Relaxed point defects in ZrTi3O8 (C222)

Each is one defect in a periodic cell, named by the atoms that it adds and removes. Nearby atoms may have rearranged, and its site needn't be the most stable one. Unless it was free, the lattice is the bulk crystal's, which may come from another functional.

O in place of one Ti atom (O49Ti17Zr6, charge -2), loosely relaxed in r2SCAN:
72
Lattice="0 -9.9126 0 0 0 10.8484 -8.1219 -4.9563 5.4242" pbc="T T T"
Ti -1.38 -7.455 1.325
O -1.327 -9.427 1.46
O -1.345 -5.529 1.467
Ti -2.69 -9.908 2.74
O -0.012 -2.781 2.699
O -2.603 -7.813 2.793
O -2.691 -1.992 2.79
O -3.994 -9.387 4.046
Ti -4.039 -7.405 4.026
O -1.418 -4.363 3.982
Ti -1.311 -2.398 4.038
O -1.348 -10.339 4.062
O -4.112 -5.42 4.052
O -5.401 -12.004 5.394
Zr -5.422 -9.901 5.422
O -5.41 -7.783 5.394
Zr -8.113 -4.97 5.417
O -0.113 -7.787 5.546
O -2.77 -7.02 5.497
Zr -2.712 -4.921 5.463
O -2.721 -2.759 5.482
O -0.012 -2.108 5.475
Ti -4.039 -12.372 6.742
O -6.882 -9.366 6.734
Ti -6.769 -7.434 6.73
Ti -1.353 -7.452 6.797
O -6.674 -5.505 6.754
O -4.096 -10.397 6.897
O -1.441 -9.474 6.864
O -1.316 -5.419 6.852
O -4.075 -4.372 6.893
O -5.765 -13.023 7.891
O -7.808 -11.777 7.858
O -5.389 -7.136 8.111
Ti 0 -4.948 8.14
O -0.03 -2.905 8.145
Ti -2.722 -9.917 8.163
Ti -8.091 -9.776 8.19
O -2.717 -7.92 8.214
O -0.015 -7.005 8.174
Ti -5.445 -5.093 8.197
O -2.807 -2.101 8.217
O -6.852 -12.474 8.685
O -3.969 -5.547 9.382
Ti -1.375 -2.506 9.449
O -1.406 -10.438 9.456
O -6.919 -9.972 9.47
O -4.041 -9.479 9.503
Ti -4.098 -7.503 9.457
O -6.564 -4.96 9.53
O -1.293 -4.489 9.479
Zr -8.038 -14.725 10.833
Zr -5.489 -10.058 10.827
O -0.018 -7.822 10.802
O -5.412 -7.804 10.889
O -2.701 -7.145 10.907
Zr -2.698 -4.988 10.884
O -2.634 -2.886 10.925
O -5.288 -12.042 10.955
Ti -4.063 -12.373 12.217
Ti -6.769 -7.433 12.175
O -3.983 -10.351 12.301
O -6.789 -9.418 12.297
O -6.764 -5.45 12.329
O -4.11 -4.493 12.259
O -5.391 -12.821 13.597
O -5.373 -7.014 13.562
Ti -5.408 -4.959 13.564
O -6.785 -10.399 14.847
Ti -6.77 -12.388 14.863
O -6.732 -4.461 14.863
O -8.119 -7.085 16.245

O in place of one Ti atom (O49Ti17Zr6, charge -4), loosely relaxed in r2SCAN:
72
Lattice="0 -9.9126 0 0 0 10.8484 -8.1219 -4.9563 5.4242" pbc="T T T"
O -1.496 -9.413 1.33
Ti -1.37 -7.433 1.395
O -1.367 -5.46 1.43
Ti -2.707 -9.918 2.704
O -0.016 -7.03 2.732
Ti -0.031 -4.957 2.733
O -0.051 -2.989 2.705
O -2.685 -2.038 2.687
O -2.683 -7.846 2.761
O -1.342 -10.376 3.975
O -4.022 -9.431 3.998
O -1.392 -4.469 4.023
Ti -4.065 -7.439 4.089
O -4.149 -5.428 4.078
Ti -1.362 -2.483 4.052
O -5.376 -12.05 5.393
O -5.415 -7.867 5.364
O -0.063 -7.724 5.446
O -2.663 -2.771 5.371
O -8.046 -12.794 5.486
Zr -5.388 -9.946 5.472
O -2.759 -7.044 5.475
Zr -8.062 -5.02 5.496
Zr -2.76 -4.9 5.513
O -6.207 -5.576 6.367
O -3.885 -10.289 6.767
O -6.874 -9.493 6.778
Ti -1.304 -7.426 6.801
O -1.269 -5.421 6.823
O -1.286 -9.393 6.865
Ti -6.699 -7.448 6.912
Ti -4.058 -2.503 6.932
O -3.947 -4.287 6.958
O -7.276 -5.604 7.386
O -5.4 -12.199 8.134
Ti -2.658 -9.891 8.146
O -5.418 -7.569 8.144
O -2.638 -2.008 8.133
O -2.665 -7.857 8.16
Ti -6.693 -12.415 9.383
O -1.299 -10.406 9.448
Ti -4.068 -7.378 9.392
O -4.064 -5.589 9.443
O -6.902 -10.301 9.519
O -3.911 -9.517 9.509
O -1.286 -4.477 9.451
Ti -1.306 -2.474 9.491
O -6.637 -4.286 9.553
Zr -8.043 -14.806 10.785
Zr -5.404 -9.902 10.799
O -8.074 -7.051 10.821
Zr -2.749 -5.004 10.792
O -2.739 -2.853 10.826
O -0.024 -2.175 10.819
O -5.426 -12.002 10.909
O -5.375 -7.799 10.896
O -2.647 -7.119 10.879
Ti -4.069 -12.384 12.206
Ti -6.741 -7.424 12.202
O -6.7 -5.446 12.243
O -4.059 -10.408 12.292
O -6.769 -9.408 12.284
O -4.094 -4.472 12.26
O -8.106 -7.853 13.546
O -5.385 -12.819 13.58
O -8.117 -11.955 13.596
Ti -8.093 -9.908 13.565
O -5.398 -6.996 13.565
Ti -5.412 -4.953 13.569
O -6.768 -10.416 14.849
O -6.78 -4.458 14.795
Ti -6.74 -12.404 14.935

O in place of one Ti atom (O49Ti17Zr6, charge -6), loosely relaxed in r2SCAN:
72
Lattice="0 -9.9126 0 0 0 10.8484 -8.1219 -4.9563 5.4242" pbc="T T T"
Ti -1.257 -7.369 1.309
O -1.376 -5.408 1.253
O -1.219 -9.406 1.448
Ti -2.683 -9.863 2.581
O -2.728 -7.862 2.648
O -0.045 -2.692 2.635
O -0.109 -6.917 2.667
O -2.685 -1.966 2.656
O -4.083 -9.492 3.929
O -1.386 -4.413 3.858
Ti -4.041 -7.528 4.007
O -4.074 -5.599 3.955
Ti -1.386 -2.405 3.988
O -1.46 -10.341 4.058
O -5.421 -11.988 5.298
Zr -2.683 -4.994 5.326
Zr -5.478 -9.903 5.398
O -5.402 -7.828 5.375
O -2.718 -7.146 5.38
O -2.688 -2.857 5.351
O -0.055 -2.095 5.393
O -0.034 -7.806 5.615
O -6.601 -5.436 6.622
O -4.04 -4.503 6.688
O -4.086 -10.414 6.801
O -6.894 -9.392 6.763
Ti -1.344 -7.501 6.827
Ti -6.796 -7.417 6.833
O -1.365 -5.488 6.779
Ti -4.094 -2.524 6.779
O -1.442 -9.498 6.859
O -5.399 -12.902 7.951
Ti -8.094 -10.03 8.146
Ti -2.797 -9.933 8.142
O -2.803 -7.945 8.143
O -5.46 -7.157 8.083
Ti -0.074 -4.951 8.109
Ti -5.461 -4.859 8.088
O -0.026 -2.891 8.135
O -2.75 -2.073 8.115
O -0.124 -7.007 8.217
O -4.109 -5.51 9.287
O -6.763 -4.82 9.308
O -1.452 -4.446 9.297
O -6.86 -10.07 9.412
O -4.146 -9.503 9.43
O -1.477 -10.382 9.486
Ti -4.157 -7.538 9.482
Ti -1.383 -2.452 9.516
O -5.066 -12.14 10.703
Zr -8.083 -14.743 10.752
O -2.789 -7.097 10.788
Zr -2.79 -4.972 10.754
Zr -5.552 -10.233 10.9
O -5.455 -7.866 10.874
O -2.564 -2.89 10.91
O -3.782 -10.255 12.039
O -7.026 -9.392 12.117
Ti -6.845 -7.467 12.133
O -4.276 -4.531 12.066
O -6.762 -5.481 12.191
Ti -4.19 -12.398 12.324
O -5.78 -11.45 12.951
O -5.469 -7.1 13.529
Ti -5.413 -5.107 13.502
O -4.839 -3.336 13.997
Ti -6.464 -12.292 14.504
O -6.863 -4.374 14.578
O -6.939 -10.31 14.895
Zr -8.072 -14.764 16.176
O -8.084 -7.01 16.166
O -8.119 -12.709 16.256

O in place of one Ti atom (O49Ti17Zr6, charge -1, atomic moments summing to 0.9 μB), loosely relaxed in r2SCAN:
72
Lattice="0 -9.9126 0 0 0 10.8484 -8.1219 -4.9563 5.4242" pbc="T T T"
Ti -1.436 -7.477 1.279
O -1.348 -9.436 1.446
O -1.306 -5.569 1.479
Ti -2.697 -9.92 2.742
O -0.01 -2.786 2.698
O -2.593 -7.805 2.8
O -2.7 -1.986 2.801
O -4.004 -9.387 4.033
Ti -4.03 -7.407 4.012
O -1.443 -4.358 3.986
Ti -1.302 -2.38 4.043
O -1.34 -10.338 4.06
O -4.12 -5.423 4.061
O -5.397 -12.009 5.4
Zr -5.423 -9.903 5.415
O -5.414 -7.782 5.394
O -0.129 -7.788 5.52
O -2.786 -7.021 5.51
Zr -2.727 -4.937 5.473
O -2.685 -2.75 5.479
O -0.003 -2.105 5.469
Ti -3.982 -12.342 6.693
O -6.878 -9.368 6.744
Ti -6.769 -7.429 6.68
Ti -1.354 -7.46 6.79
O -6.669 -5.489 6.762
O -4.07 -10.384 6.874
O -1.432 -9.474 6.869
O -1.33 -5.424 6.858
O -4.11 -4.333 6.904
O -7.734 -11.84 7.902
O -5.792 -12.936 7.957
O -5.391 -7.131 8.113
Ti -0.007 -4.956 8.142
O -0.036 -2.9 8.14
Ti -2.716 -9.91 8.166
Ti -8.116 -9.697 8.2
O -2.709 -7.93 8.229
O -0.017 -7.012 8.167
Ti -5.412 -5.179 8.207
O -2.814 -2.107 8.216
O -6.826 -12.461 8.677
O -3.956 -5.558 9.403
Ti -1.385 -2.508 9.436
O -1.407 -10.439 9.457
O -6.939 -9.991 9.467
O -4.064 -9.488 9.493
Ti -4.106 -7.534 9.469
O -6.573 -4.921 9.497
O -1.291 -4.488 9.486
Zr -8.036 -14.732 10.847
Zr -5.499 -10.057 10.842
O -0.019 -7.815 10.821
O -5.285 -12.043 10.934
O -5.417 -7.812 10.886
O -2.733 -7.16 10.911
Zr -2.684 -4.978 10.896
O -2.624 -2.89 10.935
Ti -4.065 -12.365 12.211
Ti -6.769 -7.436 12.183
O -3.989 -10.353 12.298
O -6.8 -9.421 12.303
O -6.748 -5.451 12.32
O -4.091 -4.489 12.273
O -5.394 -12.814 13.59
O -5.37 -7.017 13.56
Ti -5.405 -4.956 13.566
O -6.79 -10.406 14.849
Ti -6.77 -12.39 14.852
O -6.738 -4.459 14.857
O -8.117 -7.083 16.241
Zr -8.113 -4.965 16.263

O in place of one Ti atom (O49Ti17Zr6, charge -3, atomic moments summing to 0.9 μB), loosely relaxed in r2SCAN:
72
Lattice="0 -9.9126 0 0 0 10.8484 -8.1219 -4.9563 5.4242" pbc="T T T"
O -0.002 -2.078 0.029
O -1.478 -9.414 1.335
Ti -1.378 -7.417 1.404
O -1.367 -5.461 1.424
Ti -2.705 -9.926 2.705
O -0.033 -7.018 2.743
O -0.044 -2.988 2.709
O -2.695 -2.046 2.709
O -2.691 -7.845 2.754
Ti -0.056 -4.975 2.757
O -1.339 -10.39 3.971
O -4.013 -9.43 3.992
O -1.41 -4.473 4.015
Ti -4.065 -7.44 4.087
O -4.158 -5.437 4.084
Ti -1.373 -2.492 4.073
O -5.372 -12.049 5.386
O -5.43 -7.869 5.376
O -2.647 -2.784 5.413
O -8.046 -12.765 5.483
Zr -5.373 -9.953 5.45
O -0.024 -7.735 5.464
O -2.751 -7.051 5.471
Zr -2.769 -4.912 5.515
O -6.194 -5.542 6.448
O -3.886 -10.303 6.756
O -6.868 -9.519 6.785
O -1.305 -9.398 6.847
Ti -1.302 -7.437 6.795
O -1.29 -5.423 6.841
Ti -6.689 -7.573 6.935
O -4.036 -4.3 6.918
Ti -4.067 -2.499 6.931
O -7.156 -5.54 7.397
O -5.403 -12.181 8.137
Ti -2.684 -9.885 8.122
O -2.667 -7.864 8.16
O -5.424 -7.572 8.154
O 0 -6.998 8.171
O -2.638 -2.029 8.158
Ti -6.699 -12.406 9.385
O -1.308 -10.387 9.425
Ti -4.048 -7.383 9.422
O -4.066 -5.59 9.431
O -6.699 -4.301 9.448
O -6.908 -10.302 9.522
O -3.924 -9.522 9.495
O -1.271 -4.463 9.464
Ti -1.297 -2.474 9.49
Zr -8.049 -14.809 10.785
Zr -5.406 -9.905 10.799
Zr -0.003 -9.909 10.844
O -8.073 -7.052 10.826
Zr -2.747 -4.997 10.791
O -2.712 -2.851 10.838
O -5.414 -12.018 10.896
O -5.365 -7.801 10.9
O -2.65 -7.118 10.871
Ti -6.733 -7.427 12.202
O -6.681 -5.442 12.222
Ti -4.058 -2.476 12.21
O -4.051 -10.415 12.286
O -6.788 -9.406 12.271
O -4.085 -4.475 12.262
O -5.387 -12.82 13.572
Ti -8.093 -9.909 13.562
O -8.086 -7.84 13.576
O -5.396 -7 13.567
Ti -5.401 -4.959 13.56
O -6.754 -10.416 14.835
O -6.78 -4.456 14.791
Ti -6.732 -12.394 14.91

O in place of one Ti atom (O49Ti17Zr6, charge -5, atomic moments summing to 0.9 μB), loosely relaxed in r2SCAN:
72
Lattice="0 -9.9126 0 0 0 10.8484 -8.1219 -4.9563 5.4242" pbc="T T T"
Ti -1.254 -7.373 1.299
O -1.383 -5.418 1.273
O -1.234 -9.393 1.428
Ti -2.672 -9.852 2.603
O -2.731 -7.86 2.644
O -0.088 -6.933 2.641
O -0.022 -2.694 2.659
O -2.658 -1.982 2.66
O -4.07 -9.48 3.931
O -4.062 -5.567 3.944
O -1.349 -4.417 3.884
Ti -4.042 -7.513 4.02
Ti -1.359 -2.41 4.009
O -1.455 -10.334 4.05
Zr -2.68 -4.977 5.327
O -2.692 -2.853 5.347
O -5.48 -12.006 5.352
Zr -5.465 -9.91 5.397
O -5.411 -7.832 5.366
O -2.738 -7.13 5.389
O -0.053 -2.068 5.412
O -0.071 -7.786 5.584
O -6.599 -5.452 6.633
O -6.915 -9.406 6.731
O -4.06 -4.498 6.676
O -4.079 -10.415 6.792
Ti -1.356 -7.506 6.816
Ti -6.791 -7.423 6.849
O -1.377 -5.474 6.803
Ti -4.097 -2.53 6.792
O -1.429 -9.49 6.867
O -5.354 -12.904 8.019
Ti -8.083 -10.045 8.146
Ti -2.79 -9.943 8.136
O -2.811 -7.951 8.136
O -5.45 -7.185 8.095
Ti -0.083 -4.96 8.101
Ti -5.453 -4.861 8.098
O -0.032 -2.868 8.148
O -2.739 -2.079 8.106
O -0.149 -7.005 8.232
O -4.108 -5.515 9.302
O -6.774 -4.824 9.292
O -6.827 -10.096 9.399
O -1.386 -4.457 9.365
O -1.466 -10.393 9.476
O -4.117 -9.523 9.452
Ti -4.136 -7.554 9.472
Ti -1.374 -2.45 9.505
Zr -8.078 -14.72 10.746
O -5.132 -12.191 10.695
O -2.776 -7.101 10.781
Zr -2.79 -4.975 10.767
O -0.002 -2.072 10.777
Zr -5.578 -10.131 10.924
O -5.445 -7.883 10.897
O -2.663 -2.872 10.867
O -3.802 -10.306 12.074
O -7.045 -9.345 12.127
O -4.222 -4.496 12.133
Ti -6.837 -7.425 12.154
O -6.722 -5.439 12.173
Ti -4.127 -12.375 12.346
O -5.907 -11.576 12.575
O -5.478 -7.059 13.542
Ti -5.401 -5.074 13.513
O -4.911 -3.214 13.997
Ti -6.555 -12.337 14.586
O -6.862 -4.404 14.602
O -6.806 -10.363 14.76
Zr -8.077 -14.804 16.197
O -8.09 -12.718 16.219

Zr in place of one O atom (O47Ti18Zr7, charge +2), loosely relaxed in r2SCAN:
72
Lattice="0 -9.9126 0 0 0 10.8484 -8.1219 -4.9563 5.4242" pbc="T T T"
O -1.074 -5.405 1.159
Ti -1.319 -7.373 1.298
O -1.456 -9.369 1.442
Ti -2.691 -10.091 2.667
O -2.721 -2.087 2.721
O -2.344 -7.443 2.958
O -3.938 -9.309 3.863
O -1.407 -4.517 3.922
O -1.39 -10.464 4.031
Ti -4.027 -7.345 4.026
O -4.187 -5.372 4.109
Ti -1.284 -2.53 4.051
Zr -0.963 -6.592 4.27
O -5.373 -11.987 5.339
Zr -5.343 -9.868 5.293
O -5.385 -7.75 5.327
O -0.008 -2.202 5.428
O -2.738 -7.061 5.508
Zr -2.837 -4.814 5.525
O -2.722 -2.788 5.48
Zr -0.031 -0.097 5.483
O -8.004 -12.75 5.551
O -1.153 -5.529 6.565
O -3.984 -10.374 6.749
Ti -6.694 -7.399 6.696
O -6.675 -5.442 6.746
Ti -4.088 -12.299 6.811
O -6.61 -9.365 6.825
O -1.429 -9.455 6.881
Ti -1.394 -7.523 7.011
O -4.028 -4.418 7.033
Ti -8.081 -9.701 7.942
O -5.554 -12.779 7.973
O -8.107 -7.755 8.079
O -5.399 -7.022 8.101
Ti -5.428 -5.06 8.139
Ti -0.03 -4.964 8.099
Ti -2.769 -9.95 8.186
O -2.793 -2.036 8.196
O -2.72 -7.869 8.263
O -0.101 -6.998 8.255
O -1.454 -4.462 9.257
O -4.176 -9.467 9.363
O -6.75 -4.593 9.428
Ti -6.572 -12.6 9.476
O -7.087 -10.608 9.454
O -1.444 -10.41 9.477
Ti -4.128 -7.448 9.543
O -4.154 -5.49 9.494
Ti -1.356 -2.482 9.46
O -5.352 -12.093 10.817
Zr -5.502 -9.999 10.8
O -5.463 -7.862 10.832
Zr -2.703 -4.963 10.826
O -8.086 -12.85 10.94
Zr -0.032 -9.902 10.858
O -2.788 -7.077 10.943
O -2.66 -2.862 10.875
O -4.048 -10.435 12.201
Ti -4.046 -2.51 12.217
O -6.802 -9.445 12.26
Ti -6.717 -7.474 12.287
O -6.72 -5.493 12.269
O -4.053 -4.483 12.298
O -5.451 -12.806 13.521
O -5.304 -7.018 13.492
O -8.096 -7.845 13.576
Ti -5.428 -4.919 13.564
O -6.822 -10.375 14.83
O -6.816 -4.437 14.811
Ti -6.739 -12.384 14.907
O -8.114 -7.076 16.245

Zr in place of one O atom (O47Ti18Zr7, charge +4), loosely relaxed in r2SCAN:
72
Lattice="0 -9.9126 0 0 0 10.8484 -8.1219 -4.9563 5.4242" pbc="T T T"
Ti -1.41 -7.611 1.118
O -1.423 -9.505 1.338
O -1.092 -5.764 1.733
Ti -2.684 -9.972 2.712
O -2.717 -2.032 2.752
O -2.437 -7.8 2.854
O -4.029 -9.364 3.912
Zr -1.099 -6.612 3.897
Ti -4.135 -7.406 4.016
O -4.059 -5.441 4.017
O -1.4 -10.39 4.05
O -1.325 -4.448 4.078
Ti -1.36 -2.442 4.127
Zr -5.385 -9.91 5.343
O -0.078 -7.796 5.261
O -5.411 -12.007 5.378
O -5.332 -7.733 5.406
O -2.616 -7.026 5.36
O -2.782 -2.769 5.462
O -0.047 -2.127 5.476
Zr -0.032 -0.026 5.497
Zr -2.829 -4.826 5.55
Ti -6.731 -7.317 6.682
Ti -4.12 -12.314 6.831
O -4.02 -10.384 6.799
O -6.739 -9.3 6.754
O -1.328 -5.453 6.813
O -6.693 -5.399 6.783
O -1.408 -9.382 6.886
Ti -1.439 -7.434 7.001
O -4.062 -4.409 7.011
O -5.614 -12.805 7.984
Ti -8.004 -9.503 8.064
O -8.116 -7.639 8.126
O -5.411 -6.981 8.122
Ti -0.01 -4.958 8.124
O -0.01 -2.916 8.137
Ti -2.751 -9.933 8.166
O -2.75 -7.819 8.205
Ti -5.421 -5.012 8.162
O -2.802 -2.063 8.209
O -7.109 -10.701 9.301
O -1.417 -10.428 9.424
O -4.151 -9.432 9.371
Ti -1.39 -2.499 9.445
Ti -4.198 -7.429 9.481
O -4.089 -5.445 9.524
O -6.655 -4.571 9.538
O -1.281 -4.5 9.488
Ti -6.505 -12.582 9.555
O -5.312 -12.065 10.828
O -5.48 -7.837 10.822
Zr -5.442 -9.969 10.851
O -2.777 -7.113 10.884
Zr -2.667 -5.008 10.879
O -2.623 -2.883 10.905
O -4.031 -10.394 12.224
O -6.869 -9.44 12.183
Ti -6.79 -7.457 12.255
O -6.71 -5.471 12.27
O -3.97 -4.471 12.33
Ti -3.958 -2.485 12.263
O -5.402 -12.809 13.493
O -8.12 -12.004 13.541
O -5.349 -7.044 13.5
Ti -5.377 -4.949 13.531
Ti -6.684 -12.389 14.829
O -6.773 -10.412 14.79
O -6.667 -4.459 14.835
O -8.091 -12.775 16.242
O -8.061 -7.078 16.214
Zr -8.085 -4.979 16.183

Zr in place of one O atom (O47Ti18Zr7, charge +6), loosely relaxed in r2SCAN:
72
Lattice="0 -9.9126 0 0 0 10.8484 -8.1219 -4.9563 5.4242" pbc="T T T"
O -0.458 -8.411 0.452
O -1.345 -5.431 1.528
Ti -1.349 -7.294 1.722
O -2.602 -8.131 2.733
O -0.069 -2.896 2.821
Ti -2.851 -10.046 2.944
O -0.034 -6.969 2.948
Ti 0 -4.952 2.906
O -2.806 -2.108 2.855
O -1.355 -10.407 4.02
O -3.955 -5.566 3.979
O -4.138 -9.54 4.079
Ti -4.132 -7.491 4.126
O -1.298 -4.452 4.163
Ti -1.412 -2.483 4.176
Zr -7.67 -5.225 5.287
O -5.598 -12.101 5.38
Zr -5.659 -9.938 5.408
O -5.468 -7.817 5.365
O -8.065 -7.2 5.412
Zr -0.059 -9.882 5.533
O -2.69 -7.142 5.45
Zr -2.731 -4.992 5.503
O -2.798 -2.872 5.486
O -0.061 -2.095 5.512
Ti -4.295 -2.625 6.674
O -4.267 -10.537 6.82
Ti -1.402 -7.375 6.751
O -1.144 -5.476 6.828
O -4.306 -4.538 6.756
O -6.913 -9.436 6.889
O -1.617 -9.393 6.943
Ti -6.945 -7.53 6.954
O -6.997 -5.488 7.091
Ti -2.885 -10.327 7.944
O -5.455 -7.028 8.007
O -5.524 -12.818 8.137
O -2.742 -2.207 8.138
O -2.71 -7.237 8.214
Ti -5.584 -4.832 8.198
O -0.201 -7.585 8.487
Ti -4.299 -7.181 9.315
O -3.697 -9.26 9.356
O -1.301 -4.439 9.411
O -1.275 -10.37 9.479
O -6.688 -10.341 9.476
O -4.255 -5.324 9.527
Ti -1.342 -2.522 9.478
Zr -1.698 -8.309 9.635
O -6.793 -4.393 9.577
Ti -6.704 -12.345 9.656
O -5.439 -7.743 10.727
O -5.238 -11.941 10.769
Zr -5.228 -9.835 10.819
Zr -2.667 -4.949 10.847
O -2.679 -7.062 10.9
O -2.595 -2.831 10.868
O -8.037 -12.718 11.065
O -3.681 -10.351 12.102
Ti -6.717 -7.404 12.133
Ti -3.904 -2.414 12.171
O -6.622 -9.376 12.254
O -6.709 -5.454 12.287
O -3.997 -4.41 12.282
O -5.464 -12.611 13.266
Ti -8.055 -9.675 13.475
O -8.057 -7.8 13.548
O -5.284 -7.051 13.468
Ti -5.242 -5.115 13.46
Ti -6.553 -12.42 14.583
O -6.903 -10.492 14.725
O -6.38 -4.46 14.876

Zr in place of one O atom (O47Ti18Zr7, charge +5, atomic moments summing to 0.8 μB), loosely relaxed in r2SCAN:
72
Lattice="0 -9.9126 0 0 0 10.8484 -8.1219 -4.9563 5.4242" pbc="T T T"
Ti -1.436 -7.602 1.077
O -1.436 -9.489 1.316
O -1.056 -5.806 1.756
Ti -2.668 -9.97 2.713
O 0 -2.731 2.708
O -2.403 -7.81 2.848
O -2.704 -2.034 2.765
O -3.998 -9.35 3.924
Zr -1.121 -6.64 3.925
O -1.368 -10.406 4.036
Ti -4.159 -7.399 4.01
O -4.07 -5.442 4.031
O -1.33 -4.491 4.087
Ti -1.36 -2.445 4.141
O -0.064 -7.797 5.236
Zr -5.376 -9.905 5.325
O -2.6 -7.001 5.346
O -5.404 -12.004 5.377
O -5.344 -7.726 5.397
O -2.759 -2.772 5.465
O -0.04 -2.123 5.476
Zr -0.026 -0.027 5.505
Zr -2.851 -4.818 5.573
O -6.735 -9.309 6.746
Ti -6.751 -7.319 6.673
Ti -4.135 -12.297 6.841
O -4.021 -10.379 6.793
O -1.353 -5.451 6.84
O -6.726 -5.402 6.795
O -1.419 -9.367 6.87
Ti -1.439 -7.426 7.028
O -4.098 -4.395 7.007
O -5.616 -12.782 8.004
Ti -7.978 -9.532 8.046
O -5.427 -6.985 8.113
Ti -0.011 -4.952 8.126
O -0.009 -2.912 8.139
Ti -2.754 -9.932 8.163
O -2.753 -7.816 8.21
Ti -5.449 -5.017 8.152
O -2.807 -2.063 8.205
O -7.116 -10.73 9.289
O -1.414 -10.425 9.411
O -4.162 -9.433 9.362
Ti -1.394 -2.497 9.437
Ti -4.221 -7.438 9.461
O -4.105 -5.444 9.505
O -1.273 -4.496 9.496
Ti -6.465 -12.574 9.592
O -6.642 -4.553 9.554
O -5.281 -12.061 10.835
O -5.473 -7.837 10.826
Zr -2.697 -4.994 10.842
Zr -5.421 -9.954 10.882
O -2.785 -7.107 10.86
O -2.629 -2.88 10.901
O -4.023 -10.391 12.245
O -6.882 -9.439 12.172
Ti -6.796 -7.46 12.258
O -6.709 -5.47 12.279
O -3.95 -4.471 12.344
Ti -3.934 -2.495 12.288
O -5.401 -12.81 13.49
O -8.117 -12.006 13.543
O -5.339 -7.051 13.49
Ti -5.374 -4.942 13.534
Ti -6.68 -12.386 14.827
O -6.762 -10.41 14.778
O -6.662 -4.451 14.84
O -8.101 -12.767 16.236
O -8.074 -7.075 16.216
Zr -8.087 -4.976 16.171

Ti in place of one O atom (O47Ti19Zr6, charge +2), loosely relaxed in r2SCAN:
72
Lattice="0 -9.9126 0 0 0 10.8484 -8.1219 -4.9563 5.4242" pbc="T T T"
Zr -0.043 -9.898 0.031
O -1.086 -5.4 1.16
Ti -1.322 -7.352 1.336
O -1.48 -9.359 1.468
Ti -2.699 -10.134 2.665
O -2.729 -2.125 2.709
O -2.288 -7.355 3.003
O -3.921 -9.298 3.844
O -1.409 -4.563 3.94
O -1.403 -10.497 4.034
Ti -4.014 -7.331 4.018
O -4.2 -5.372 4.12
Ti -1.285 -2.548 4.058
Ti -0.959 -6.56 4.212
O -5.36 -11.993 5.341
Zr -5.33 -9.865 5.299
O -5.352 -7.748 5.347
O -0.068 -7.855 5.399
O -0.002 -2.197 5.432
O -2.68 -7.032 5.469
Zr -2.805 -4.855 5.527
O -2.711 -2.815 5.472
Zr -0.039 -0.08 5.466
O -8.008 -12.752 5.566
O -1.166 -5.492 6.644
O -3.963 -10.38 6.737
Ti -6.7 -7.417 6.715
Ti -4.084 -12.316 6.806
O -6.613 -9.371 6.818
O -6.691 -5.45 6.769
O -1.397 -9.433 6.896
Ti -1.397 -7.484 6.982
O -4.049 -4.425 6.999
O -5.549 -12.766 7.989
Ti -8.096 -9.736 7.963
O -8.109 -7.781 8.094
O -5.406 -7.02 8.112
Ti -5.431 -5.046 8.141
Ti -0.012 -4.954 8.118
Ti -2.754 -9.948 8.175
O -2.724 -7.853 8.231
O -0.071 -7.012 8.226
O -2.769 -2.035 8.178
O -1.432 -4.455 9.284
O -4.171 -9.469 9.356
O -6.754 -4.584 9.432
Ti -6.633 -12.572 9.455
O -7.129 -10.613 9.48
O -1.452 -10.406 9.493
Ti -4.128 -7.454 9.535
O -4.147 -5.494 9.486
Ti -1.357 -2.48 9.463
O -5.409 -12.105 10.821
Zr -5.51 -10.007 10.796
O -5.458 -7.865 10.827
Zr -2.705 -4.967 10.826
O -2.686 -2.863 10.86
O -2.782 -7.085 10.951
O -4.062 -10.458 12.195
Ti -4.072 -2.528 12.207
O -6.793 -9.436 12.265
Ti -6.722 -7.465 12.279
O -6.736 -5.488 12.272
O -4.067 -4.492 12.292
O -5.452 -12.82 13.534
O -5.281 -7.016 13.479
O -8.078 -7.838 13.589
Ti -5.438 -4.924 13.571
O -6.808 -10.386 14.843
O -6.821 -4.446 14.829
Ti -6.746 -12.393 14.919
O -8.115 -7.079 16.258

Ti in place of one O atom (O47Ti19Zr6, charge +4), loosely relaxed in r2SCAN:
72
Lattice="0 -9.9126 0 0 0 10.8484 -8.1219 -4.9563 5.4242" pbc="T T T"
Ti -1.432 -7.569 1.142
O -1.461 -9.474 1.353
O -1.111 -5.73 1.693
Ti -2.68 -10.019 2.714
O -0.005 -2.726 2.697
O -2.721 -2.048 2.745
O -2.311 -7.698 2.926
O -3.995 -9.337 3.89
Ti -1.079 -6.603 3.928
O -1.395 -10.428 4.045
Ti -4.088 -7.375 4.026
O -4.122 -5.418 4.064
O -1.321 -4.51 4.08
Ti -1.343 -2.47 4.139
O -0.136 -7.776 5.198
Zr -5.362 -9.896 5.332
O -2.559 -6.995 5.329
O -8.089 -12.766 5.436
O -5.401 -12.002 5.376
O -5.305 -7.728 5.403
Zr -2.805 -4.852 5.541
O -2.766 -2.784 5.455
O -0.035 -2.136 5.471
Zr -0.039 -0.03 5.487
Ti -6.735 -7.339 6.685
Ti -4.122 -12.326 6.821
O -3.999 -10.387 6.781
O -6.723 -9.311 6.762
O -6.714 -5.408 6.801
O -1.391 -9.376 6.888
O -1.354 -5.439 6.879
Ti -1.43 -7.42 6.988
O -4.073 -4.409 6.987
O -5.613 -12.807 7.992
Ti -8.033 -9.555 8.053
O -5.42 -6.985 8.12
Ti -0.001 -4.948 8.137
Ti -2.745 -9.929 8.158
O -2.754 -7.816 8.186
Ti -5.425 -5 8.154
O -2.79 -2.065 8.193
O -7.158 -10.727 9.283
O -1.431 -10.426 9.441
O -4.161 -9.438 9.356
Ti -1.391 -2.496 9.442
Ti -6.554 -12.574 9.548
Ti -4.202 -7.434 9.462
O -4.091 -5.452 9.513
O -6.667 -4.568 9.537
O -1.266 -4.489 9.51
O -5.365 -12.073 10.832
O -5.476 -7.845 10.816
Zr -5.442 -9.972 10.853
O -2.78 -7.118 10.889
Zr -2.678 -5.004 10.874
O -2.655 -2.883 10.893
O -4.045 -10.409 12.22
O -6.873 -9.442 12.18
Ti -6.765 -7.456 12.263
O -6.724 -5.478 12.276
O -3.985 -4.476 12.334
Ti -3.984 -2.497 12.257
O -5.406 -12.816 13.51
O -8.106 -12.007 13.534
O -5.303 -7.045 13.481
Ti -5.394 -4.95 13.545
O -8.116 -7.865 13.572
Ti -6.693 -12.39 14.844
O -6.764 -10.41 14.8
O -6.712 -4.454 14.831
O -8.068 -7.078 16.226
Zr -8.104 -4.972 16.208
